Relaxed structures from a DFT study of these cases:
- a 2-atom Au cluster on monolayer WS2
- a single Au adatom on monolayer WS2
- a 3-atom Au cluster on monolayer WS2
- a 4-atom Au cluster on monolayer WS2
- a 5-atom Au cluster on monolayer WS2
- a 6-atom Au cluster on monolayer WS2

They can include metastable forms and reference structures, such as a clean host or a free molecule. Learned potentials proposed many of the starting structures, and made any amorphous part.

A slab (AuS32W16, net moment 1 μB), relaxed in r2SCAN+rVV10:
49
Lattice="12.6804 0 0 6.3402 10.9816 0 0 0 21.6" pbc="T T F"
S 1.585 0.916 2.001
S 4.756 0.915 2.001
S 7.925 0.915 2.003
S 11.095 0.915 2.001
S 3.17 3.66 2.001
S 6.339 3.657 1.998
S 9.511 3.657 1.998
S 12.681 3.66 2.001
S 4.752 6.407 1.998
S 7.925 6.406 1.993
S 11.099 6.407 1.998
S 14.265 6.407 2.001
S 6.338 9.154 1.998
S 9.513 9.154 1.998
S 12.681 9.152 2.003
S 15.85 9.151 2.003
W 3.171 0.001 3.563
W 6.34 0 3.565
W 9.51 0 3.565
W 12.679 0.001 3.563
W 1.585 2.745 3.564
W 4.755 2.744 3.564
W 7.925 2.747 3.564
W 11.096 2.744 3.563
W 6.335 5.488 3.556
W 9.515 5.488 3.556
W 12.681 5.491 3.564
W 15.849 5.491 3.563
W 4.756 8.235 3.564
W 7.925 8.241 3.556
W 11.094 8.236 3.564
W 14.265 8.236 3.565
S 1.585 0.915 5.126
S 4.755 0.915 5.127
S 7.925 0.916 5.127
S 11.096 0.915 5.127
S 3.17 3.66 5.126
S 6.339 3.662 5.127
S 9.511 3.661 5.127
S 12.681 3.66 5.126
S 4.755 6.405 5.127
S 7.925 6.407 5.093
S 11.095 6.405 5.127
S 14.266 6.406 5.127
S 6.342 9.152 5.127
S 9.509 9.152 5.127
S 12.68 9.151 5.127
S 15.852 9.151 5.127
Au 7.909 6.434 7.412

A slab (AuS32W16, net moment 1 μB), relaxed in r2SCAN+rVV10:
49
Lattice="12.6804 0 0 6.3402 10.9816 0 0 0 21.6" pbc="T T F"
S 1.585 0.916 2.001
S 4.756 0.915 2.001
S 7.925 0.915 2.003
S 11.095 0.915 2.001
S 3.169 3.66 2.001
S 6.339 3.658 1.998
S 9.511 3.657 1.998
S 12.681 3.66 2.001
S 4.752 6.406 1.998
S 7.925 6.406 1.994
S 11.099 6.407 1.997
S 14.265 6.407 2.001
S 6.338 9.154 1.998
S 9.512 9.154 1.997
S 12.681 9.151 2.003
S 15.85 9.152 2.003
W 0 0.001 3.563
W 3.171 0.001 3.563
W 6.34 0 3.565
W 9.511 0 3.565
W 1.585 2.745 3.564
W 4.754 2.744 3.563
W 7.925 2.747 3.564
W 11.096 2.745 3.563
W 6.335 5.488 3.558
W 9.515 5.489 3.556
W 12.682 5.491 3.563
W 15.849 5.491 3.563
W 4.756 8.236 3.564
W 7.926 8.242 3.557
W 11.094 8.236 3.564
W 14.265 8.236 3.565
S 1.585 0.915 5.126
S 4.755 0.915 5.127
S 7.925 0.916 5.127
S 11.096 0.915 5.127
S 3.17 3.66 5.126
S 6.339 3.66 5.127
S 9.511 3.662 5.127
S 12.68 3.66 5.126
S 4.754 6.405 5.127
S 7.928 6.408 5.095
S 11.095 6.405 5.127
S 14.265 6.406 5.127
S 6.341 9.152 5.127
S 9.509 9.152 5.127
S 12.679 9.151 5.127
S 15.851 9.151 5.127
Au 8.079 6.528 7.408

A slab (AuS32W16, net moment 1 μB), relaxed in PBEsol:
49
Lattice="12.5852 0 0 6.2926 10.8991 0 0 0 21.4378" pbc="T T F"
S 1.573 0.909 1.97
S 4.72 0.908 1.97
S 7.866 0.908 1.972
S 11.011 0.908 1.97
S 3.146 3.633 1.97
S 6.292 3.63 1.967
S 9.44 3.63 1.967
S 12.586 3.633 1.97
S 4.716 6.359 1.967
S 7.866 6.358 1.962
S 11.016 6.359 1.967
S 14.158 6.359 1.97
S 6.29 9.085 1.967
S 9.442 9.085 1.967
S 12.585 9.083 1.972
S 15.731 9.083 1.972
W 3.147 0.001 3.537
W 6.292 0 3.538
W 9.439 0 3.538
W 12.584 0.001 3.536
W 1.573 2.725 3.537
W 4.719 2.724 3.537
W 7.866 2.726 3.537
W 11.012 2.724 3.536
W 6.288 5.447 3.529
W 9.443 5.447 3.53
W 12.586 5.449 3.537
W 15.73 5.449 3.537
W 4.72 8.174 3.537
W 7.866 8.179 3.529
W 11.011 8.174 3.537
W 14.158 8.174 3.538
S 1.573 0.908 5.104
S 4.719 0.908 5.105
S 7.866 0.909 5.105
S 11.012 0.908 5.105
S 3.146 3.633 5.104
S 6.291 3.634 5.104
S 9.44 3.634 5.104
S 12.585 3.633 5.104
S 4.72 6.357 5.104
S 7.866 6.359 5.071
S 11.012 6.357 5.104
S 14.159 6.358 5.105
S 6.294 9.083 5.104
S 9.438 9.083 5.104
S 12.584 9.082 5.105
S 15.732 9.082 5.105
Au 7.85 6.386 7.372

A slab (AuS32W16, net moment 1 μB), relaxed in rev-vdW-DF2:
49
Lattice="12.6932 0 0 6.3466 10.9926 0 0 0 21.6218" pbc="T T F"
S 1.587 0.916 1.992
S 4.76 0.916 1.991
S 7.933 0.917 1.993
S 11.106 0.916 1.991
S 3.173 3.664 1.992
S 6.346 3.661 1.99
S 9.521 3.661 1.99
S 12.693 3.664 1.992
S 4.757 6.413 1.99
S 7.933 6.412 1.981
S 11.11 6.413 1.99
S 14.28 6.412 1.991
S 6.344 9.163 1.99
S 9.522 9.163 1.99
S 12.692 9.16 1.993
S 15.867 9.16 1.993
W 3.174 0.002 3.567
W 6.346 0 3.568
W 9.52 0 3.568
W 12.693 0.002 3.567
W 1.587 2.748 3.566
W 4.759 2.747 3.567
W 7.933 2.749 3.569
W 11.108 2.747 3.567
W 6.345 5.495 3.561
W 9.522 5.495 3.561
W 12.695 5.496 3.567
W 15.865 5.496 3.567
W 4.761 8.244 3.568
W 7.933 8.247 3.561
W 11.106 8.244 3.569
W 14.28 8.244 3.568
S 1.587 0.917 5.142
S 4.761 0.916 5.143
S 7.933 0.916 5.143
S 11.106 0.916 5.143
S 3.172 3.663 5.142
S 6.344 3.665 5.143
S 9.522 3.665 5.143
S 12.694 3.663 5.142
S 4.759 6.41 5.143
S 7.933 6.413 5.115
S 11.107 6.41 5.143
S 14.28 6.413 5.144
S 6.348 9.162 5.143
S 9.518 9.162 5.143
S 12.693 9.161 5.143
S 15.866 9.161 5.143
Au 7.921 6.435 7.477

A slab (Au2S32W16), relaxed in r2SCAN+rVV10:
50
Lattice="12.6804 0 0 6.3402 10.9816 0 0 0 21.6" pbc="T T F"
S 1.585 0.911 2
S 4.76 0.914 2.003
S 7.937 0.908 2.016
S 11.089 0.908 2.009
S 3.174 3.658 1.998
S 6.343 3.657 2.003
S 9.503 3.663 1.994
S 12.683 3.662 1.988
S 4.759 6.408 2
S 7.921 6.408 1.998
S 11.092 6.408 1.993
S 14.266 6.403 1.988
S 6.337 9.153 2.004
S 9.506 9.154 1.998
S 12.675 9.157 1.994
S 15.853 9.161 2.008
W 11.096 2.757 3.547
W 14.256 8.23 3.547
W 0.003 0.001 3.566
W 3.172 -0.001 3.564
W 1.585 2.745 3.558
W 4.757 2.744 3.564
W 7.928 2.745 3.567
W 3.17 5.491 3.558
W 6.342 5.489 3.564
W 9.508 5.494 3.557
W 12.68 5.491 3.553
W 4.756 8.233 3.566
W 7.926 8.236 3.563
W 11.091 8.237 3.557
W 12.682 10.979 3.568
W 15.853 10.979 3.594
S 1.589 0.919 5.127
S 4.756 0.915 5.128
S 7.92 0.918 5.143
S 11.116 0.951 5.126
S 3.168 3.662 5.121
S 6.341 3.66 5.128
S 9.516 3.667 5.123
S 12.68 3.666 5.117
S 4.754 6.401 5.127
S 7.927 6.407 5.125
S 11.095 6.406 5.117
S 14.261 6.404 5.117
S 6.343 9.15 5.132
S 9.511 9.149 5.126
S 12.678 9.143 5.123
S 15.83 9.116 5.127
Au 10.585 0.826 7.56
Au 15.644 9.625 7.577

A slab (Au2S32W16), relaxed in r2SCAN+rVV10:
50
Lattice="12.6804 0 0 6.3402 10.9816 0 0 0 21.6" pbc="T T F"
S 1.587 0.916 2.002
S 4.755 0.915 2.003
S 7.924 0.909 1.997
S 11.097 0.91 1.996
S 3.17 3.661 2.003
S 6.334 3.663 1.997
S 9.511 3.66 2.006
S 12.687 3.663 1.997
S 4.755 6.407 2.005
S 7.92 6.411 1.997
S 11.102 6.411 1.997
S 14.266 6.406 2.005
S 6.34 9.15 2.003
S 9.511 9.152 2.003
S 12.681 9.151 2.003
S 15.851 9.151 2.005
W 3.17 -0.001 3.564
W 9.509 0.001 3.563
W 1.585 2.746 3.564
W 4.754 2.746 3.564
W 7.911 2.737 3.555
W 11.108 2.737 3.555
W 3.169 5.49 3.566
W 6.341 5.489 3.564
W 9.509 5.507 3.554
W 12.678 5.489 3.564
W 4.755 8.236 3.566
W 7.923 8.236 3.564
W 11.096 8.236 3.564
W 14.264 8.236 3.566
W 6.339 10.98 3.562
W 12.68 10.98 3.564
S 1.585 0.914 5.125
S 4.756 0.915 5.126
S 7.924 0.916 5.125
S 11.098 0.916 5.124
S 3.17 3.66 5.127
S 6.341 3.659 5.126
S 9.511 3.662 5.085
S 12.681 3.659 5.126
S 4.756 6.405 5.127
S 7.928 6.406 5.125
S 11.094 6.406 5.125
S 14.265 6.406 5.127
S 6.341 9.153 5.126
S 9.511 9.152 5.126
S 12.681 9.152 5.127
S 15.851 9.153 5.127
Au 9.524 3.647 7.347
Au 9.546 3.627 9.823

A slab (Au2S32W16), relaxed in r2SCAN+rVV10:
50
Lattice="12.6804 0 0 6.3402 10.9816 0 0 0 21.6" pbc="T T F"
S 1.59 0.92 1.996
S 4.756 0.915 2.004
S 7.925 0.915 2.004
S 11.091 0.92 1.996
S 3.171 3.66 2.002
S 6.34 3.659 2.004
S 9.509 3.66 2.002
S 12.68 3.661 2.002
S 4.753 6.399 1.995
S 7.927 6.399 1.995
S 11.095 6.406 2.002
S 14.265 6.406 2.002
S 6.34 9.152 2.005
S 9.517 9.153 1.996
S 12.68 9.152 2.002
S 15.844 9.153 1.996
W 6.34 -0.001 3.566
W 12.68 0.017 3.556
W 1.586 2.745 3.564
W 4.755 2.746 3.566
W 7.926 2.746 3.566
W 11.094 2.746 3.564
W 3.171 5.49 3.563
W 6.34 5.492 3.563
W 9.509 5.49 3.564
W 12.68 5.491 3.564
W 7.939 8.228 3.554
W 11.096 8.237 3.564
W 14.265 8.237 3.564
W 17.422 8.228 3.554
W 9.509 10.98 3.564
W 15.852 10.98 3.564
S 1.584 0.916 5.127
S 4.754 0.914 5.128
S 7.927 0.914 5.128
S 11.096 0.916 5.127
S 3.17 3.661 5.128
S 6.34 3.662 5.128
S 9.511 3.661 5.128
S 12.68 3.661 5.127
S 4.754 6.407 5.126
S 7.926 6.407 5.126
S 11.095 6.406 5.126
S 14.266 6.406 5.126
S 9.51 9.149 5.126
S 15.851 9.149 5.126
S 6.34 9.15 5.086
S 12.68 9.151 5.128
Au 6.34 9.021 7.345
Au 6.339 8.786 9.811

A slab (Au2S32W16), relaxed in PBEsol:
50
Lattice="12.5852 0 0 6.2926 10.8991 0 0 0 21.4378" pbc="T T F"
S 1.57 0.903 1.969
S 4.725 0.907 1.97
S 7.882 0.898 1.988
S 11.002 0.898 1.986
S 3.15 3.631 1.965
S 6.296 3.629 1.97
S 9.432 3.634 1.961
S 12.587 3.633 1.955
S 4.723 6.363 1.969
S 7.861 6.361 1.964
S 11.008 6.36 1.958
S 14.16 6.356 1.955
S 6.287 9.086 1.976
S 9.434 9.085 1.964
S 12.581 9.088 1.962
S 15.736 9.096 1.984
W 0.003 0 3.544
W 3.149 -0.001 3.535
W 1.573 2.725 3.529
W 4.721 2.724 3.535
W 7.869 2.725 3.539
W 11.012 2.737 3.521
W 3.146 5.45 3.529
W 6.294 5.448 3.534
W 12.585 5.45 3.522
W 9.437 5.453 3.527
W 4.72 8.172 3.544
W 7.867 8.174 3.534
W 11.008 8.175 3.527
W 14.149 8.168 3.521
W 12.587 10.897 3.54
W 15.734 10.897 3.578
S 1.581 0.913 5.104
S 4.72 0.908 5.104
S 7.856 0.914 5.124
S 11.034 0.95 5.116
S 3.145 3.634 5.096
S 6.293 3.633 5.104
S 9.444 3.642 5.1
S 12.586 3.64 5.092
S 4.719 6.349 5.104
S 7.868 6.358 5.1
S 11.012 6.358 5.091
S 14.153 6.353 5.092
S 15.706 9.043 5.116
S 6.299 9.078 5.111
S 9.44 9.08 5.1
S 12.581 9.073 5.1
Au 10.437 0.858 7.478
Au 15.43 9.583 7.501

A slab (Au2S32W16), relaxed in rev-vdW-DF2:
50
Lattice="12.6932 0 0 6.3466 10.9926 0 0 0 21.6218" pbc="T T F"
S 1.592 0.918 1.987
S 4.76 0.919 1.992
S 7.928 0.916 1.987
S 11.105 0.917 2
S 3.175 3.664 1.994
S 6.345 3.664 1.995
S 9.518 3.667 1.987
S 12.695 3.667 1.988
S 4.76 6.41 1.993
S 7.931 6.413 1.992
S 11.106 6.414 1.991
S 14.282 6.413 1.992
S 6.35 9.156 1.986
S 9.52 9.159 1.992
S 12.693 9.159 1.993
S 15.864 9.155 1.987
W 3.174 0.001 3.566
W 6.346 0.001 3.566
W 1.585 2.748 3.567
W 4.76 2.748 3.571
W 7.935 2.747 3.566
W 11.106 2.764 3.564
W 3.173 5.497 3.569
W 6.347 5.496 3.569
W 9.519 5.497 3.565
W 12.694 5.497 3.565
W 4.76 8.246 3.564
W 7.933 8.244 3.568
W 11.107 8.245 3.568
W 14.281 8.243 3.568
W 6.36 10.985 3.561
W 15.852 10.984 3.561
S 1.588 0.915 5.142
S 4.76 0.914 5.144
S 7.931 0.914 5.143
S 11.106 0.914 5.108
S 3.171 3.664 5.144
S 6.35 3.662 5.145
S 9.519 3.668 5.143
S 12.694 3.668 5.143
S 4.76 6.416 5.143
S 7.935 6.412 5.143
S 11.106 6.411 5.141
S 14.279 6.412 5.143
S 6.347 9.16 5.142
S 9.52 9.162 5.143
S 12.694 9.161 5.143
S 15.867 9.159 5.142
Au 10.836 0.817 7.385
Au 10.331 0.66 9.83

A slab (Au2S32W16), relaxed in PBEsol:
50
Lattice="12.5852 0 0 6.2926 10.8991 0 0 0 21.4378" pbc="T T F"
S 1.574 0.909 1.969
S 4.719 0.908 1.97
S 7.865 0.903 1.965
S 11.013 0.903 1.965
S 3.146 3.634 1.97
S 6.287 3.635 1.965
S 9.439 3.632 1.977
S 12.591 3.635 1.966
S 4.719 6.358 1.972
S 7.861 6.362 1.965
S 11.017 6.362 1.965
S 14.158 6.358 1.971
S 6.292 9.081 1.97
S 9.439 9.082 1.97
S 12.586 9.082 1.97
S 15.732 9.082 1.972
W 3.146 0 3.536
W 6.293 -0.001 3.536
W 9.439 0.002 3.537
W 1.574 2.726 3.537
W 4.719 2.726 3.536
W 7.853 2.717 3.531
W 11.025 2.717 3.531
W 3.146 5.449 3.538
W 6.294 5.449 3.538
W 12.584 5.449 3.538
W 9.439 5.465 3.53
W 4.72 8.175 3.538
W 7.865 8.174 3.537
W 11.013 8.174 3.537
W 14.158 8.175 3.538
W 6.292 10.898 3.535
S 1.573 0.907 5.103
S 4.719 0.908 5.103
S 7.864 0.908 5.105
S 11.014 0.908 5.104
S 3.146 3.633 5.104
S 6.292 3.631 5.105
S 9.439 3.634 5.07
S 12.586 3.631 5.105
S 4.72 6.357 5.105
S 7.867 6.359 5.104
S 11.01 6.359 5.104
S 14.158 6.357 5.105
S 6.293 9.084 5.104
S 9.439 9.083 5.104
S 12.585 9.083 5.104
S 15.731 9.084 5.105
Au 9.451 3.621 7.318
Au 9.472 3.601 9.793

A slab (Au2S32W16), relaxed in rev-vdW-DF2:
50
Lattice="12.6932 0 0 6.3466 10.9926 0 0 0 21.6218" pbc="T T F"
S 1.587 0.916 1.992
S 4.76 0.916 1.992
S 7.932 0.91 1.987
S 11.108 0.91 1.987
S 3.173 3.665 1.992
S 6.341 3.666 1.987
S 9.52 3.664 1.998
S 12.699 3.666 1.987
S 4.759 6.413 1.994
S 7.929 6.417 1.987
S 11.111 6.417 1.987
S 14.281 6.413 1.994
S 6.346 9.16 1.992
S 9.52 9.161 1.992
S 12.694 9.16 1.992
S 15.867 9.16 1.994
W 3.173 0 3.567
W 9.52 0.001 3.567
W 1.587 2.749 3.567
W 4.759 2.749 3.567
W 7.919 2.74 3.56
W 11.121 2.74 3.56
W 3.173 5.496 3.569
W 6.348 5.495 3.567
W 9.52 5.512 3.56
W 12.692 5.495 3.567
W 4.76 8.245 3.569
W 7.932 8.245 3.567
W 11.108 8.245 3.567
W 14.28 8.245 3.569
W 6.346 10.991 3.567
W 12.694 10.991 3.567
S 1.587 0.916 5.142
S 4.76 0.916 5.143
S 7.931 0.916 5.143
S 11.109 0.916 5.143
S 3.173 3.664 5.144
S 6.346 3.662 5.143
S 9.52 3.664 5.104
S 12.694 3.662 5.143
S 4.761 6.412 5.144
S 7.934 6.414 5.143
S 11.106 6.414 5.143
S 14.279 6.412 5.144
S 6.347 9.161 5.144
S 9.52 9.161 5.143
S 12.693 9.161 5.144
S 15.867 9.162 5.144
Au 9.532 3.653 7.39
Au 9.555 3.631 9.892

A slab (Au3S32W16, net moment 1 μB), relaxed in r2SCAN+rVV10:
51
Lattice="12.6804 0 0 6.3402 10.9816 0 0 0 21.6" pbc="T T F"
S 1.58 0.917 1.999
S 4.759 0.917 1.998
S 7.929 0.914 2.005
S 11.097 0.919 2.008
S 3.169 3.661 2.005
S 6.341 3.658 1.998
S 9.514 3.653 1.999
S 12.684 3.663 2.01
S 4.749 6.407 2
S 7.924 6.401 1.985
S 11.104 6.401 1.997
S 14.265 6.404 2.009
S 6.335 9.156 2.004
S 9.514 9.156 1.985
S 12.689 9.154 1.999
S 15.848 9.151 2.007
W 9.509 5.49 3.549
W 7.931 8.232 3.546
W 11.095 8.236 3.549
W 3.168 0.003 3.554
W 6.339 0 3.563
W 12.68 0.005 3.568
W 1.586 2.741 3.567
W 4.755 2.745 3.562
W 7.925 2.746 3.564
W 11.095 2.748 3.57
W 3.17 5.489 3.568
W 6.337 5.49 3.554
W 12.682 5.488 3.572
W 14.263 8.235 3.569
W 17.429 8.232 3.566
W 15.851 10.98 3.569
S 1.591 0.912 5.13
S 4.754 0.914 5.122
S 7.924 0.917 5.126
S 11.094 0.918 5.133
S 3.174 3.657 5.127
S 6.341 3.664 5.122
S 9.508 3.67 5.125
S 12.684 3.658 5.134
S 4.76 6.404 5.128
S 7.925 6.401 5.111
S 11.076 6.418 5.123
S 14.268 6.407 5.133
S 6.349 9.146 5.114
S 9.515 9.155 5.11
S 12.672 9.15 5.124
S 15.848 9.151 5.132
Au 10.265 6.868 7.299
Au 7.071 8.755 7.293
Au 8.664 7.822 9.046

A slab (Au3S32W16, net moment 1 μB), relaxed in r2SCAN+rVV10:
51
Lattice="12.6804 0 0 6.3402 10.9816 0 0 0 21.6" pbc="T T F"
S 1.596 0.914 1.993
S 4.761 0.918 1.997
S 7.919 0.918 1.997
S 11.084 0.914 1.992
S 3.172 3.663 2
S 6.34 3.662 2.004
S 9.508 3.663 2
S 12.68 3.661 1.998
S 4.756 6.407 2.003
S 7.925 6.407 2.003
S 11.095 6.404 2.004
S 14.266 6.404 2.004
S 6.34 9.149 1.996
S 9.512 9.146 1.998
S 12.68 9.15 2.001
S 15.849 9.146 1.998
W 12.68 0.005 3.545
W 6.34 -0.001 3.563
W 1.588 2.746 3.559
W 4.755 2.745 3.565
W 7.926 2.745 3.566
W 11.093 2.745 3.559
W 3.172 5.492 3.566
W 6.34 5.492 3.567
W 9.509 5.492 3.566
W 12.68 5.49 3.566
W 7.927 8.238 3.564
W 11.097 8.235 3.565
W 14.264 8.235 3.565
W 17.434 8.238 3.564
W 9.524 10.977 3.558
W 15.837 10.978 3.558
S 1.607 0.913 5.105
S 4.757 0.915 5.129
S 7.923 0.915 5.129
S 11.073 0.914 5.106
S 3.168 3.659 5.129
S 6.34 3.661 5.129
S 9.512 3.659 5.129
S 12.68 3.659 5.13
S 4.756 6.409 5.129
S 7.924 6.409 5.129
S 11.095 6.405 5.128
S 14.266 6.405 5.128
S 9.511 9.15 5.129
S 15.849 9.15 5.129
S 6.34 9.162 5.121
S 12.681 9.151 5.129
Au 1.41 0.99 7.413
Au 11.269 0.992 7.415
Au 12.682 1.028 9.573

A slab (Au3S32W16, net moment 1 μB), relaxed in r2SCAN+rVV10:
51
Lattice="12.6804 0 0 6.3402 10.9816 0 0 0 21.6" pbc="T T F"
S 1.59 0.921 1.996
S 4.755 0.919 2.002
S 7.92 0.921 1.996
S 11.095 0.925 1.996
S 3.168 3.659 2.008
S 6.342 3.659 2.008
S 9.512 3.661 2.008
S 12.678 3.661 2.008
S 4.755 6.398 2.003
S 7.926 6.399 2
S 11.095 6.404 2.003
S 14.265 6.399 2
S 6.346 9.152 1.983
S 9.513 9.152 1.996
S 12.678 9.152 1.996
S 15.845 9.152 1.983
W 0.001 -0.001 3.548
W 9.509 -0.001 3.548
W 17.436 8.243 3.546
W 3.17 0 3.562
W 6.34 0 3.562
W 1.583 2.744 3.569
W 4.755 2.746 3.57
W 7.927 2.744 3.57
W 11.096 2.75 3.572
W 6.345 5.489 3.569
W 9.511 5.493 3.568
W 12.68 5.493 3.568
W 15.846 5.489 3.569
W 7.927 8.234 3.554
W 11.096 8.237 3.561
W 14.264 8.234 3.554
S 1.58 0.908 5.125
S 4.755 0.912 5.127
S 7.93 0.908 5.125
S 11.095 0.894 5.119
S 3.168 3.657 5.135
S 6.342 3.658 5.135
S 9.508 3.663 5.135
S 12.683 3.663 5.135
S 4.755 6.418 5.119
S 7.926 6.412 5.13
S 11.095 6.411 5.13
S 14.264 6.412 5.13
S 6.345 9.152 5.112
S 9.508 9.151 5.122
S 12.682 9.151 5.122
S 15.846 9.152 5.112
Au 11.091 -0.001 7.294
Au 4.763 7.266 7.301
Au 17.439 9.124 9.047

A slab (Au3S32W16, net moment 1 μB), relaxed in PBEsol:
51
Lattice="12.5852 0 0 6.2926 10.8991 0 0 0 21.4378" pbc="T T F"
S 1.584 0.907 1.964
S 4.724 0.911 1.966
S 7.861 0.911 1.966
S 11.002 0.907 1.963
S 3.147 3.635 1.969
S 6.293 3.634 1.972
S 9.438 3.635 1.969
S 12.585 3.632 1.968
S 4.72 6.36 1.971
S 7.865 6.36 1.971
S 11.012 6.356 1.971
S 14.159 6.356 1.971
S 6.293 9.081 1.967
S 9.44 9.079 1.967
S 12.585 9.082 1.969
S 15.731 9.079 1.967
W 12.585 0.005 3.523
W 1.576 2.724 3.534
W 4.719 2.724 3.538
W 7.866 2.724 3.538
W 11.009 2.724 3.534
W 12.585 5.449 3.538
W 3.148 5.45 3.537
W 6.293 5.451 3.538
W 9.437 5.451 3.537
W 7.867 8.176 3.538
W 11.014 8.173 3.537
W 14.157 8.173 3.537
W 17.303 8.176 3.538
W 9.452 10.895 3.534
W 12.585 10.898 3.535
W 15.719 10.896 3.534
S 1.596 0.907 5.089
S 4.722 0.908 5.107
S 7.863 0.908 5.107
S 10.989 0.907 5.089
S 3.145 3.633 5.106
S 6.293 3.634 5.105
S 9.44 3.633 5.106
S 12.585 3.634 5.107
S 4.72 6.36 5.105
S 7.865 6.36 5.105
S 11.011 6.357 5.104
S 14.159 6.357 5.104
S 6.293 9.093 5.099
S 9.441 9.08 5.106
S 12.585 9.082 5.105
S 15.729 9.08 5.106
Au 1.399 0.999 7.379
Au 11.185 1 7.381
Au 12.586 1.05 9.542

A slab (Au3S32W16, net moment 1 μB), relaxed in rev-vdW-DF2:
51
Lattice="12.6932 0 0 6.3466 10.9926 0 0 0 21.6218" pbc="T T F"
S 1.597 0.914 1.983
S 4.765 0.918 1.988
S 7.928 0.918 1.988
S 11.096 0.914 1.982
S 3.175 3.667 1.991
S 6.347 3.666 1.995
S 9.518 3.667 1.991
S 12.693 3.665 1.989
S 4.761 6.413 1.994
S 7.933 6.413 1.994
S 11.106 6.411 1.994
S 14.281 6.411 1.994
S 6.347 9.158 1.987
S 9.522 9.156 1.99
S 12.693 9.159 1.992
S 15.865 9.156 1.99
W 12.693 0.004 3.55
W 6.347 -0.001 3.567
W 1.589 2.748 3.562
W 4.759 2.748 3.569
W 7.934 2.748 3.569
W 11.104 2.748 3.562
W 3.175 5.497 3.569
W 6.347 5.498 3.57
W 9.518 5.497 3.569
W 12.693 5.496 3.569
W 7.935 8.246 3.568
W 11.108 8.243 3.569
W 14.278 8.243 3.569
W 17.452 8.246 3.568
W 9.533 10.989 3.563
W 15.854 10.989 3.563
S 1.607 0.915 5.124
S 4.762 0.915 5.146
S 7.931 0.915 5.146
S 11.086 0.915 5.124
S 3.171 3.663 5.145
S 6.347 3.664 5.145
S 9.522 3.663 5.145
S 12.693 3.664 5.145
S 4.761 6.415 5.145
S 7.933 6.415 5.145
S 11.106 6.411 5.144
S 14.281 6.411 5.144
S 6.347 9.171 5.137
S 9.521 9.159 5.145
S 12.693 9.16 5.145
S 15.865 9.159 5.145
Au 1.428 1.002 7.461
Au 11.264 1.003 7.462
Au 12.695 1.045 9.64

A slab (Au4S32W16), relaxed in r2SCAN+rVV10:
52
Lattice="12.6804 0 0 6.3402 10.9816 0 0 0 21.6" pbc="T T F"
S 1.581 0.918 2
S 4.753 0.908 1.994
S 7.927 0.912 1.999
S 11.094 0.917 2.005
S 3.169 3.662 2.002
S 6.34 3.662 2.01
S 9.517 3.662 1.999
S 12.683 3.662 2.007
S 4.748 6.412 1.995
S 7.933 6.411 1.991
S 11.099 6.406 2.007
S 14.265 6.404 2.007
S 9.512 9.146 1.998
S 12.682 9.148 2.004
S 6.339 9.153 2.002
S 15.849 9.153 2.004
W 6.341 5.514 3.549
W 12.678 0 3.564
W 1.586 2.744 3.567
W 4.744 2.732 3.559
W 7.938 2.739 3.56
W 11.096 2.747 3.566
W 3.172 5.491 3.564
W 9.507 5.49 3.564
W 12.68 5.489 3.569
W 7.925 8.233 3.559
W 11.094 8.236 3.566
W 14.266 8.234 3.567
W 17.433 8.236 3.563
W 9.503 10.974 3.555
W 12.679 10.979 3.561
W 15.847 10.98 3.565
S 1.586 0.913 5.126
S 4.745 0.904 5.111
S 7.925 0.915 5.128
S 11.095 0.915 5.126
S 3.175 3.659 5.127
S 6.352 3.681 5.095
S 9.512 3.661 5.127
S 12.683 3.66 5.129
S 4.759 6.408 5.124
S 7.922 6.408 5.123
S 11.093 6.406 5.128
S 14.269 6.405 5.129
S 6.341 9.151 5.123
S 9.507 9.15 5.124
S 12.681 9.153 5.128
S 15.851 9.152 5.127
Au 4.978 1.18 7.441
Au 6.452 3.693 7.351
Au 5.782 2.382 9.547
Au 7.176 4.659 9.64

A slab (Au4S32W16), relaxed in r2SCAN+rVV10:
52
Lattice="12.6804 0 0 6.3402 10.9816 0 0 0 21.6" pbc="T T F"
S 1.582 0.92 1.988
S 4.759 0.92 1.989
S 7.927 0.918 1.998
S 11.094 0.918 1.998
S 3.17 3.663 2.006
S 6.342 3.663 2.002
S 9.51 3.662 2.006
S 12.679 3.662 2.002
S 4.758 6.408 2.001
S 7.924 6.399 2.002
S 11.097 6.399 2.003
S 14.263 6.408 2.001
S 6.336 9.148 1.994
S 9.511 9.149 2.014
S 12.684 9.148 1.994
S 15.851 9.151 2.001
W 3.17 0.021 3.555
W 9.51 0.001 3.561
W 4.76 2.742 3.563
W 7.924 2.746 3.566
W 11.097 2.746 3.565
W 14.26 2.742 3.562
W 6.339 5.489 3.568
W 9.51 5.492 3.57
W 12.681 5.489 3.568
W 15.85 5.501 3.561
W 4.755 8.238 3.564
W 7.909 8.227 3.562
W 11.112 8.226 3.563
W 14.265 8.238 3.564
W 6.341 10.979 3.553
W 12.679 10.979 3.553
S 1.581 0.913 5.121
S 4.759 0.913 5.121
S 7.922 0.912 5.123
S 11.099 0.912 5.123
S 3.17 3.657 5.123
S 6.338 3.657 5.132
S 9.511 3.658 5.129
S 12.682 3.657 5.132
S 4.754 6.409 5.129
S 7.922 6.405 5.132
S 11.099 6.404 5.132
S 14.267 6.409 5.129
S 6.338 9.155 5.127
S 9.51 9.151 5.094
S 12.683 9.155 5.127
S 15.851 9.155 5.125
Au 3.167 2.707 7.313
Au 9.511 9.378 7.342
Au 3.168 0.676 8.798
Au 9.513 9.265 9.896
